Relaxed structures from a DFT study of the gas-phase insertion IrCl(CO)3 + SiH2 → Ir(SiH2Cl)(CO)3

They can include metastable forms and fragments. Learned potentials proposed many of the starting structures.

A free molecule (3 C, 1 Cl, 2 H, 1 Ir, 3 O and 1 Si atoms, singlet), relaxed in ωB97X-D3(BJ):
11
pbc="F F F"
Ir -0.002 0.427 -0.576
C 0.422 -1.132 -1.616
O 0.709 -2.072 -2.188
C -0.177 1.665 -2.069
O -0.294 2.386 -2.941
C -0.174 1.726 0.846
O -0.231 2.456 1.713
Si 0.089 -1.111 1.294
H 0.293 -2.541 0.945
H 1.11 -0.77 2.32
Cl -1.745 -1.034 2.273

The reactants' complex (3 C, 1 Cl, 2 H, 1 Ir, 3 O and 1 Si atoms, singlet), relaxed in ωB97X-D3(BJ):
11
pbc="F F F"
Ir -0.051 0.041 -0.312
C 1.087 -0.694 -1.77
O 1.742 -1.19 -2.552
C -1.385 1.288 -1.103
O -2.202 1.974 -1.487
C 1.151 1.312 0.368
O 1.879 2.078 0.799
Cl -1.6 -1.711 -0.844
Si -0.17 -0.801 1.748
H 0.535 -0.329 2.981
H -0.987 -1.967 2.168
